Relaxed structures: Al0.5625Ga0.4375P/Al0.1875Ga0.8125As on GaAs0.75P0.25(001)

Each layer is strained to the substrate's lattice, and an alloy is one quasirandom cell.

Bulk Al0.5625Ga0.4375P, strained in its (001) plane (9 Al, 7 Ga and 16 P atoms), relaxed in r2SCAN+rVV10:
32
Lattice="7.9154 0 0 0 7.9154 0 0 0 10.6203" pbc="T T T"
Al 0 3.959 0.663
Ga 3.959 3.96 0.667
Al -0.001 7.914 0.665
Al 3.959 7.914 0.666
P 5.937 -0.001 1.99
P 1.979 3.959 1.99
P 5.937 3.958 1.989
P 1.979 7.914 1.991
Al 1.98 1.982 3.319
Ga 5.935 1.981 3.319
Ga 1.98 5.933 3.321
Ga 5.935 5.933 3.319
P 3.959 1.98 4.647
P 7.914 1.981 4.646
P 3.958 5.936 4.648
P 7.914 5.936 4.647
Al 3.959 0 5.974
Al 7.914 0 5.974
Ga 3.959 3.959 5.972
Ga 7.914 3.959 5.972
P 1.98 0 7.3
P 1.979 3.958 7.303
P 5.936 3.958 7.302
P 5.936 7.914 7.3
Al 1.979 1.98 8.628
Al 5.937 1.979 8.63
Al 1.978 5.936 8.627
Ga 5.936 5.934 8.628
P 0 1.98 9.958
P 3.958 1.98 9.956
P 3.958 5.935 9.957
P 7.914 5.936 9.958

A superlattice of the two layers (17 Al, 24 As, 31 Ga and 24 P atoms), relaxed in r2SCAN:
96
Lattice="7.9154 0 0 0 7.9154 0 0 0 33.0409" pbc="T T T"
Al 0.001 3.96 0.656
Ga 3.958 3.959 0.659
Al 0 7.914 0.66
Al 3.957 7.914 0.666
P 1.978 0 1.99
P 5.938 -0.001 1.986
P 1.979 3.958 1.986
P 5.937 3.958 1.983
Al 1.98 1.982 3.318
Ga 5.935 1.982 3.319
Ga 1.98 5.932 3.32
Ga 5.935 5.932 3.319
P 0 1.98 4.645
P 3.958 1.979 4.646
P -0.001 5.936 4.647
P 3.958 5.936 4.648
Al 3.959 0 5.973
Al 7.914 0 5.973
Ga 3.959 3.959 5.971
Ga 7.914 3.96 5.971
P 1.98 0 7.299
P 1.979 3.958 7.302
P 5.936 3.958 7.301
P 5.936 7.914 7.298
Al 1.979 1.98 8.627
Al 5.937 1.979 8.629
Al 1.978 5.935 8.625
Ga 5.936 5.934 8.627
P 0 1.98 9.956
P 3.958 1.98 9.953
P 0 5.936 9.957
P 3.958 5.936 9.954
Al 0 3.96 11.282
Ga 3.959 3.96 11.284
Al -0.001 7.914 11.283
Al 3.959 7.914 11.284
P 5.936 0 12.606
P 1.98 3.959 12.609
P 5.936 3.958 12.608
P 1.979 7.914 12.607
Al 1.981 1.98 13.936
Ga 5.934 1.98 13.938
Ga 1.981 5.934 13.938
Ga 5.934 5.935 13.938
P 0 1.981 15.264
P 3.958 1.979 15.265
P 0 5.935 15.268
P 3.958 5.937 15.268
Ga 3.959 0 16.596
Al 7.914 0.001 16.59
Ga 3.959 3.957 16.593
Ga 7.914 3.958 16.594
As 1.977 0 18.016
As 1.981 3.958 18.018
As 5.935 3.959 18.02
As 5.938 7.914 18.018
Ga 1.982 1.978 19.442
Ga 5.933 1.978 19.442
Ga 1.982 5.937 19.442
Ga 5.933 5.937 19.444
As 0 1.978 20.868
As 3.958 1.98 20.873
As 0 5.937 20.868
As 3.957 5.936 20.873
Al 0 0 22.29
Ga 3.958 0 22.301
Al 0 3.958 22.289
Ga 3.957 3.958 22.301
As 1.975 0 23.722
As 5.94 0 23.721
As 1.976 3.958 23.72
As 5.94 3.958 23.72
Ga 1.982 1.98 25.148
Ga 5.933 1.98 25.148
Ga 1.982 5.935 25.148
Ga 5.933 5.935 25.148
As 0 1.976 26.573
As 3.958 1.979 26.576
As 0 5.939 26.573
As 3.958 5.937 26.576
Al 0 0 28
Ga 3.958 0 28.003
Ga 0 3.958 27.996
Ga 3.958 3.958 28
As 1.977 0 29.426
As 5.938 0 29.426
As 1.978 3.958 29.424
As 5.937 3.957 29.423
Ga 1.98 1.98 30.853
Ga 5.935 1.98 30.852
Ga 1.98 5.935 30.852
Ga 5.935 5.935 30.85
As 0 1.979 32.279
As 3.958 1.976 32.28
As 3.959 5.939 32.277
As 7.914 5.937 32.276
